Relaxed surfaces of Hf5BN3 (P3m1)

Miller indices refer to the conventional cell with roughly a = 3.2 Å, c = 13.1 Å. A slab's termination, or an adsorbate's site, needn't be the most stable one. Unless it was free, the lattice is the bulk crystal's, which may come from another functional.

A (10-13) slab (5 B, 25 Hf and 15 N atoms), relaxed in PBEsol with the first 9 atoms held:
45
Lattice="3.2351 0 0 1.6175 15.5292 0 0 0 25.0106" pbc="T T F"
Hf 1.618 6.394 12.212
N 3.235 4.795 12.293
Hf 1.618 3.249 12.408
N 3.235 1.674 12.505
Hf 3.235 15.523 12.534
Hf 3.235 12.22 12.63
B 1.618 13.889 12.593
N 1.618 10.575 12.682
Hf 3.235 9.032 12.799
N 3.235 7.822 7.601
Hf 1.618 9.298 7.627
B 3.235 1.446 7.685
N 3.235 4.717 7.792
Hf 1.618 6.259 7.847
Hf 1.618 3.131 7.922
N 1.618 13.595 7.972
Hf 3.235 15.258 7.961
Hf 3.235 12.126 8.15
Hf 3.235 7.926 9.915
N 1.618 6.319 9.955
N 1.618 3.191 10.092
Hf 3.235 4.767 10.093
Hf 3.235 1.499 10.19
B 3.235 15.419 10.198
N 3.235 12.107 10.311
Hf 1.618 13.748 10.306
Hf 1.618 10.528 10.436
N 1.618 3.29 14.63
Hf 3.235 4.902 14.563
Hf 3.235 1.743 14.703
N 1.618 0.133 14.866
Hf 1.618 13.985 14.858
Hf 1.618 10.716 14.98
B 3.235 12.366 14.988
Hf 1.618 7.513 15.109
N 3.235 9.085 15.086
Hf 1.618 3.287 16.826
Hf 1.618 0.184 16.953
N 3.235 1.772 17.02
Hf 3.235 12.562 17.217
N 1.618 14.202 17.186
Hf 3.235 9.14 17.259
Hf 3.235 6.066 17.384
N 1.618 7.502 17.412
B 1.618 10.827 17.531

A (10-15) slab (6 B, 30 Hf and 18 N atoms), relaxed in PBEsol with the first 22 atoms held:
54
Lattice="3.2351 0 0 1.6175 19.1506 0 0 0 27.1542" pbc="T T F"
Hf 1.618 8.373 11.43
N 3.235 17.456 11.587
N 3.235 9.9 11.698
Hf 1.618 19.063 11.941
Hf 1.618 11.47 12.013
B 1.618 1.539 12.316
Hf 3.235 3.137 12.661
N 1.618 4.773 13.046
Hf 3.235 13.882 13.231
Hf 3.235 6.323 13.34
N 1.618 15.406 13.497
N 1.618 7.85 13.609
Hf 3.235 9.42 13.923
Hf 3.235 17.014 13.852
B 1.618 18.64 14.226
Hf 1.618 1.088 14.571
N 3.235 2.724 14.957
Hf 1.618 11.833 15.141
Hf 1.618 4.274 15.25
N 3.235 13.357 15.407
N 3.235 5.801 15.519
Hf 1.618 14.965 15.762
Hf 3.235 0.95 7.668
N 1.618 2.404 7.773
Hf 3.235 4.02 8.166
B 1.618 5.744 8.316
Hf 3.235 7.317 8.946
N 1.618 8.892 9.198
Hf 3.235 17.985 9.456
Hf 3.235 10.376 9.629
N 3.235 0.341 9.701
N 1.618 11.961 9.759
Hf 1.618 1.977 10.076
Hf 3.235 13.396 10.142
B 3.235 3.621 10.376
Hf 1.618 5.177 10.75
N 3.235 6.843 11.073
Hf 1.618 15.91 11.361
Hf 1.618 7.37 15.784
B 3.235 16.569 16.168
Hf 1.618 18.176 16.437
N 1.618 0.659 16.862
Hf 3.235 9.857 16.999
Hf 3.235 2.284 17.121
N 1.618 3.803 17.399
N 1.618 11.248 17.352
Hf 3.235 12.883 17.576
Hf 3.235 5.344 17.731
B 1.618 14.452 18.256
Hf 3.235 16.215 18.371
N 1.618 17.825 18.737
Hf 1.618 0.207 18.894
N 3.235 1.721 19.333
Hf 1.618 3.261 19.492

A (10-16) slab (6 B, 30 Hf and 18 N atoms), relaxed in PBEsol with the first 24 atoms held:
54
Lattice="3.2351 0 0 0 21.2858 0 0 0 27.3199" pbc="T T F"
N 1.618 19.146 11.339
N 0 6.384 11.655
Hf 0 20.716 11.837
Hf 1.618 7.901 12.086
B 1.618 1.016 12.356
N 0 9.398 12.491
Hf 1.618 15.439 12.656
Hf 0 2.576 12.843
Hf 1.618 10.934 12.945
N 0 16.934 13.058
N 1.618 4.171 13.373
Hf 1.618 18.503 13.555
Hf 0 5.689 13.805
B 0 20.089 14.075
N 1.618 7.186 14.21
Hf 0 13.227 14.375
Hf 1.618 0.364 14.562
Hf 0 8.721 14.664
N 1.618 14.721 14.777
N 0 1.959 15.092
Hf 0 16.291 15.274
Hf 1.618 3.476 15.524
B 1.618 17.876 15.793
N 0 4.973 15.928
Hf 0 0.872 7.677
N 1.618 2.308 7.911
Hf 0 3.873 8.456
B 1.618 5.57 8.77
Hf 1.618 19.898 9.271
Hf 0 7.064 9.547
N 0 0.071 9.654
N 1.618 8.615 9.919
Hf 1.618 1.658 10.163
Hf 0 10.057 10.473
B 0 3.266 10.618
N 1.618 11.617 10.752
Hf 0 17.639 10.975
Hf 1.618 4.775 11.135
Hf 0 13.024 11.259
Hf 1.618 11.094 16.063
Hf 0 19.433 16.227
Hf 1.618 6.538 16.365
N 0 12.46 16.519
N 1.618 21.015 16.803
Hf 1.618 14.068 16.895
Hf 0 1.321 17.2
N 1.618 2.803 17.616
B 0 15.566 17.704
Hf 1.618 17.306 17.966
Hf 0 4.29 18.089
N 0 18.87 18.489
Hf 1.618 20.374 18.783
N 0 0.558 19.357
Hf 1.618 2.075 19.651

A (0001) slab (1 B, 5 Hf and 3 N atoms), relaxed in PBEsol with the first 3 atoms held:
9
Lattice="3.2351 0 0 -1.6175 2.8017 0 0 0 25.5222" pbc="T T F"
B 0 0 11.472
Hf 1.618 0.934 12.815
N 0 1.868 14.212
Hf 0 0 7.541
N 1.618 0.934 8.727
Hf 0 1.868 10.079
Hf 0 0 15.494
N 1.618 0.934 16.729
Hf 0 1.868 18.001

A (10-15) slab (6 B, 30 Hf and 18 N atoms), relaxed in PBEsol with the first 20 atoms held:
54
Lattice="3.2351 0 0 1.6175 19.1506 0 0 0 26.5335" pbc="T T F"
Hf 3.235 17.014 11.321
Hf 3.235 9.42 11.392
B 1.618 18.64 11.695
Hf 1.618 1.088 12.04
N 3.235 2.724 12.426
Hf 1.618 11.833 12.61
Hf 1.618 4.274 12.719
N 3.235 13.357 12.876
N 3.235 5.801 12.988
Hf 1.618 14.965 13.231
Hf 1.618 7.371 13.302
B 3.235 16.591 13.606
Hf 1.618 18.189 13.951
N 1.618 0.674 14.336
Hf 3.235 9.783 14.521
Hf 3.235 2.225 14.63
N 1.618 11.308 14.787
N 1.618 3.752 14.898
Hf 3.235 12.915 15.141
Hf 3.235 5.322 15.213
Hf 1.618 2.188 7.543
B 3.235 3.737 7.76
Hf 1.618 5.316 8.384
N 3.235 6.851 8.599
Hf 1.618 15.859 8.943
Hf 1.618 8.327 9.021
N 3.235 9.919 9.147
N 3.235 17.343 9.08
Hf 1.618 18.985 9.408
Hf 1.618 11.347 9.514
B 1.618 1.533 9.685
Hf 3.235 3.122 10.143
N 1.618 4.797 10.481
Hf 3.235 13.839 10.734
Hf 3.235 6.324 10.862
N 1.618 15.403 10.984
N 1.618 7.864 11.094
B 1.618 14.521 15.55
Hf 3.235 16.125 15.821
N 1.618 17.759 16.259
Hf 1.618 0.218 16.482
Hf 1.618 7.798 16.623
N 3.235 9.306 16.687
N 3.235 1.697 16.777
Hf 1.618 10.87 16.964
Hf 1.618 3.214 17.072
B 3.235 12.43 17.64
Hf 1.618 14.176 17.755
N 3.235 15.795 18.13
Hf 3.235 5.668 18.33
Hf 1.618 17.318 18.285
N 1.618 6.831 18.447
N 3.235 18.848 18.71
Hf 3.235 1.267 18.87

A (01-14) slab (10 B, 50 Hf and 30 N atoms), relaxed in PBEsol with the first 36 atoms held:
90
Lattice="3.2351 0 0 0 34.4152 0 0 0 25.6302" pbc="T T F"
Hf 1.618 3.552 11.11
Hf 0 10.686 11.141
Hf 1.618 20.76 11.11
Hf 0 27.894 11.141
B 1.618 5.818 11.627
B 1.618 23.025 11.627
N 0 12.842 11.752
N 0 30.05 11.752
Hf 0 0.979 12.088
Hf 0 18.186 12.088
Hf 1.618 8.053 12.171
Hf 1.618 25.26 12.171
Hf 0 15.045 12.322
Hf 0 32.253 12.322
N 0 3.132 12.702
N 1.618 10.329 12.678
N 0 20.339 12.702
N 1.618 27.537 12.678
Hf 0 5.377 13.236
Hf 0 22.584 13.236
Hf 1.618 12.511 13.267
Hf 1.618 29.719 13.267
B 0 7.642 13.753
B 0 24.85 13.753
N 1.618 14.667 13.878
N 1.618 31.874 13.878
Hf 1.618 2.803 14.214
Hf 1.618 20.011 14.214
Hf 0 9.877 14.297
Hf 0 27.085 14.297
Hf 1.618 16.87 14.448
Hf 1.618 34.078 14.448
N 1.618 4.956 14.828
N 0 12.154 14.804
N 1.618 22.164 14.828
N 0 29.362 14.804
N 0 9.497 7.745
Hf 1.618 4.676 8.007
Hf 0 14.722 8.019
Hf 1.618 21.92 7.997
Hf 0 31.886 8.034
Hf 0 11.432 8.167
Hf 0 28.623 8.202
N 1.618 6.634 8.581
N 0 16.707 8.609
N 1.618 23.906 8.574
N 0 33.882 8.608
Hf 1.618 8.766 8.832
Hf 1.618 25.973 9.042
Hf 0 1.612 9.064
Hf 0 18.85 9.051
B 0 3.965 9.347
B 0 21.196 9.337
N 1.618 11.077 9.628
N 1.618 28.275 9.621
Hf 1.618 16.397 9.987
Hf 1.618 33.579 9.986
Hf 0 6.29 10.071
Hf 0 23.492 10.076
Hf 1.618 13.314 10.181
Hf 1.618 30.481 10.194
N 1.618 1.348 10.518
N 0 8.511 10.541
N 1.618 18.567 10.512
N 0 25.702 10.556
Hf 1.618 24.374 15.345
Hf 1.618 7.178 15.363
Hf 0 14.328 15.371
Hf 0 31.505 15.391
N 0 16.46 15.955
N 0 33.677 16.027
Hf 0 4.64 16.24
Hf 0 21.815 16.259
B 1.618 9.479 16.377
Hf 1.618 11.875 16.378
B 1.618 26.654 16.376
Hf 1.618 29.052 16.38
Hf 0 18.59 16.518
N 0 6.586 16.815
B 0 10.186 16.768
N 1.618 13.991 16.827
N 0 23.767 16.807
B 0 27.365 16.767
N 1.618 31.13 16.809
Hf 0 1.369 16.852
Hf 1.618 15.985 17.374
Hf 1.618 33.221 17.393
N 1.618 0.779 17.948
Hf 0 8.253 17.898
Hf 0 25.426 17.893

A (10-17) slab (7 B, 35 Hf and 21 N atoms), relaxed in PBEsol with the first 32 atoms held:
63
Lattice="3.2351 0 0 1.6175 23.5611 0 0 0 28.9341" pbc="T T F"
Hf 1.618 22.602 11.726
N 3.235 5.989 12.052
Hf 3.235 12.765 12.118
Hf 3.235 17.28 12.158
B 1.618 0.584 12.359
Hf 1.618 7.472 12.593
N 1.618 18.741 12.668
Hf 3.235 2.106 12.959
N 3.235 8.935 13.105
Hf 3.235 20.27 13.279
N 1.618 3.657 13.604
Hf 1.618 10.433 13.67
Hf 1.618 14.948 13.711
B 1.618 21.813 13.912
Hf 3.235 5.14 14.145
N 3.235 16.409 14.221
Hf 3.235 23.335 14.512
N 1.618 6.603 14.658
Hf 1.618 17.938 14.831
N 3.235 1.325 15.157
Hf 3.235 8.101 15.223
Hf 3.235 12.616 15.264
B 3.235 19.481 15.465
Hf 1.618 2.808 15.698
N 1.618 14.077 15.773
Hf 1.618 21.003 16.064
N 3.235 4.271 16.211
Hf 3.235 15.606 16.384
N 3.235 22.554 16.71
Hf 1.618 5.769 16.776
Hf 1.618 10.284 16.816
B 1.618 17.149 17.017
Hf 3.235 0.786 7.683
N 1.618 2.204 8.022
Hf 3.235 3.726 8.681
B 1.618 5.404 9.121
Hf 3.235 22.003 9.091
N 1.618 23.413 9.604
Hf 3.235 6.839 10.004
Hf 1.618 1.389 10.221
N 1.618 8.371 10.495
Hf 1.618 19.623 10.654
B 3.235 2.96 10.79
N 3.235 21.052 11.111
Hf 3.235 9.782 11.154
Hf 1.618 4.424 11.417
N 1.618 11.321 11.547
Hf 3.235 0.498 17.253
N 3.235 11.654 17.338
Hf 3.235 18.668 17.564
N 1.618 1.965 17.758
Hf 1.618 13.241 17.83
Hf 3.235 3.443 18.315
N 1.618 20.206 18.252
B 3.235 14.687 18.741
Hf 3.235 21.766 18.761
Hf 1.618 16.412 19.138
N 1.618 23.209 19.286
N 3.235 17.939 19.775
Hf 1.618 1.095 19.863
Hf 1.618 19.419 20.179
N 3.235 20.844 20.858
Hf 1.618 22.335 21.262

A (10-18) slab (8 B, 40 Hf and 24 N atoms), relaxed in PBEsol with the first 33 atoms held:
72
Lattice="3.2351 0 0 0 25.9397 0 0 0 28.7929" pbc="T T F"
Hf 1.618 19.327 11.731
N 1.618 10.94 12.177
B 1.618 0.228 12.343
N 0 20.755 12.327
N 0 5.642 12.359
Hf 0 12.402 12.831
Hf 0 1.711 13.032
Hf 1.618 7.089 12.988
Hf 1.618 22.244 13.028
Hf 0 16.906 13.141
N 0 8.519 13.587
N 1.618 18.334 13.738
N 1.618 3.221 13.77
B 0 23.747 13.753
Hf 1.618 9.981 14.241
Hf 0 4.668 14.398
Hf 0 19.823 14.439
Hf 1.618 25.23 14.443
Hf 1.618 14.485 14.552
N 1.618 6.098 14.998
N 0 15.913 15.148
N 0 0.8 15.18
B 1.618 21.326 15.163
Hf 0 7.56 15.651
Hf 1.618 2.247 15.809
Hf 1.618 17.403 15.849
Hf 0 22.809 15.853
Hf 0 12.064 15.962
N 0 3.678 16.408
N 1.618 13.492 16.558
B 0 18.906 16.574
N 1.618 24.319 16.59
Hf 1.618 5.139 17.062
Hf 0 0.678 7.678
N 1.618 2.072 8.104
Hf 0 3.55 8.848
Hf 1.618 24.202 8.944
B 1.618 5.184 9.383
N 0 25.589 9.544
N 0 10.671 9.745
Hf 1.618 11.797 10.224
Hf 1.618 1.142 10.254
Hf 0 6.559 10.343
Hf 0 21.751 10.363
N 0 13.468 10.791
B 0 2.678 10.916
N 1.618 23.146 10.916
N 1.618 8.004 10.95
Hf 1.618 14.693 11.424
Hf 0 9.461 11.457
Hf 1.618 4.102 11.635
Hf 0 24.656 11.604
Hf 1.618 20.401 17.207
Hf 0 25.794 17.22
Hf 1.618 9.705 17.332
Hf 0 14.976 17.256
N 1.618 1.29 17.811
N 0 11 17.982
N 0 21.907 17.987
B 1.618 16.479 18.094
Hf 0 2.731 18.456
Hf 1.618 12.497 18.529
Hf 1.618 23.431 18.59
Hf 0 18.098 18.704
N 0 24.839 19.203
N 1.618 19.592 19.359
B 0 13.888 19.491
Hf 1.618 0.312 19.861
Hf 0 21.038 19.875
Hf 1.618 15.347 20.023
N 1.618 22.403 20.637
Hf 0 23.864 21.131

A (01-15) slab (6 B, 30 Hf and 18 N atoms), relaxed in PBEsol with the first 21 atoms held:
54
Lattice="3.2351 0 0 -1.6175 19.1506 0 0 0 26.1999" pbc="T T F"
Hf 1.618 16.935 10.987
Hf 0 5.378 11.059
B 0 7.687 11.321
Hf 0 9.968 11.612
N 0 12.287 11.864
Hf 0 14.521 12.207
Hf 1.618 2.929 12.316
N 0 16.731 12.575
N 1.618 5.136 12.687
Hf 0 18.984 12.897
Hf 1.618 7.427 12.969
B 1.618 9.736 13.231
Hf 1.618 12.017 13.523
N 1.618 14.336 13.774
Hf 1.618 16.57 14.117
Hf 0 4.978 14.226
N 1.618 18.78 14.486
N 0 7.186 14.597
Hf 0 1.883 14.808
Hf 0 9.476 14.879
B 0 11.785 15.141
Hf 0 6.691 7.328
N 0 8.486 8.152
Hf 0 10.533 8.54
B 0 4.807 8.614
Hf 0 18.118 8.663
B 1.618 5.569 8.857
N 0 12.749 8.893
N 1.618 0.983 9.033
Hf 0 14.842 9.118
Hf 1.618 3.176 9.222
Hf 1.618 8.021 9.684
N 1.618 10.268 9.962
Hf 1.618 12.501 10.298
Hf 0 0.866 10.45
N 1.618 14.706 10.633
N 0 3.043 10.819
Hf 0 14.079 15.44
N 0 16.363 15.747
Hf 0 18.618 16.074
Hf 1.618 6.987 16.184
N 1.618 1.67 16.401
N 1.618 9.247 16.566
Hf 1.618 3.871 16.728
Hf 1.618 11.513 16.765
B 1.618 13.889 17.228
Hf 1.618 16.265 17.255
N 1.618 18.411 17.503
Hf 0 1.483 17.804
Hf 0 9.171 18.009
N 0 3.704 18.14
N 0 11.26 18.276
Hf 0 5.75 18.488
Hf 0 13.316 18.648

A (10-19) slab (8 B, 40 Hf and 24 N atoms), relaxed in PBEsol with the first 31 atoms held:
72
Lattice="3.2351 0 0 1.6175 28.3955 0 0 0 27.3498" pbc="T T F"
Hf 1.618 26.862 11.517
Hf 1.618 3.866 11.79
Hf 3.235 9.24 12.013
N 1.618 22.922 12.032
Hf 1.618 14.554 12.12
B 3.235 28.327 12.316
N 3.235 5.338 12.601
N 1.618 10.639 12.682
Hf 1.618 19.037 12.654
Hf 3.235 24.374 12.806
Hf 3.235 1.379 13.078
Hf 1.618 6.752 13.301
N 3.235 20.434 13.32
Hf 3.235 12.066 13.408
B 1.618 25.84 13.604
N 1.618 2.85 13.89
Hf 3.235 16.549 13.942
N 3.235 8.151 13.971
Hf 1.618 21.887 14.094
Hf 3.235 27.286 14.367
Hf 3.235 4.265 14.589
N 1.618 17.946 14.608
Hf 1.618 9.578 14.696
B 3.235 23.352 14.893
N 3.235 0.363 15.178
Hf 1.618 14.062 15.23
N 1.618 5.663 15.259
Hf 3.235 19.399 15.383
Hf 1.618 24.798 15.655
Hf 1.618 1.777 15.878
N 3.235 15.458 15.897
Hf 3.235 0.632 7.691
N 1.618 2.001 8.178
Hf 3.235 26.537 8.842
N 1.618 12.993 8.948
Hf 3.235 3.453 8.996
Hf 3.235 14.062 9.481
N 1.618 27.899 9.495
B 1.618 5.054 9.619
Hf 1.618 24.01 10.133
N 1.618 15.729 10.163
Hf 1.618 0.962 10.283
N 3.235 10.327 10.252
Hf 1.618 11.53 10.483
Hf 3.235 6.408 10.644
N 3.235 25.387 10.741
Hf 3.235 16.919 10.82
B 3.235 2.464 11.015
N 1.618 7.758 11.36
N 3.235 13.147 11.391
Hf 3.235 21.496 11.402
Hf 3.235 7.111 15.972
B 1.618 20.876 16.29
N 3.235 3.199 16.54
Hf 3.235 11.628 16.471
N 3.235 26.271 16.473
Hf 1.618 16.864 16.647
Hf 3.235 22.446 16.982
Hf 1.618 27.76 17.139
Hf 1.618 4.605 17.236
N 1.618 12.886 17.193
B 3.235 18.314 17.533
N 1.618 23.901 17.732
N 1.618 0.745 17.816
Hf 3.235 14.358 17.816
Hf 1.618 19.711 18.185
Hf 3.235 25.323 18.327
Hf 3.235 2.129 18.538
B 1.618 15.7 18.837
N 1.618 26.65 19.144
Hf 3.235 17.12 19.455
Hf 3.235 28.088 19.698
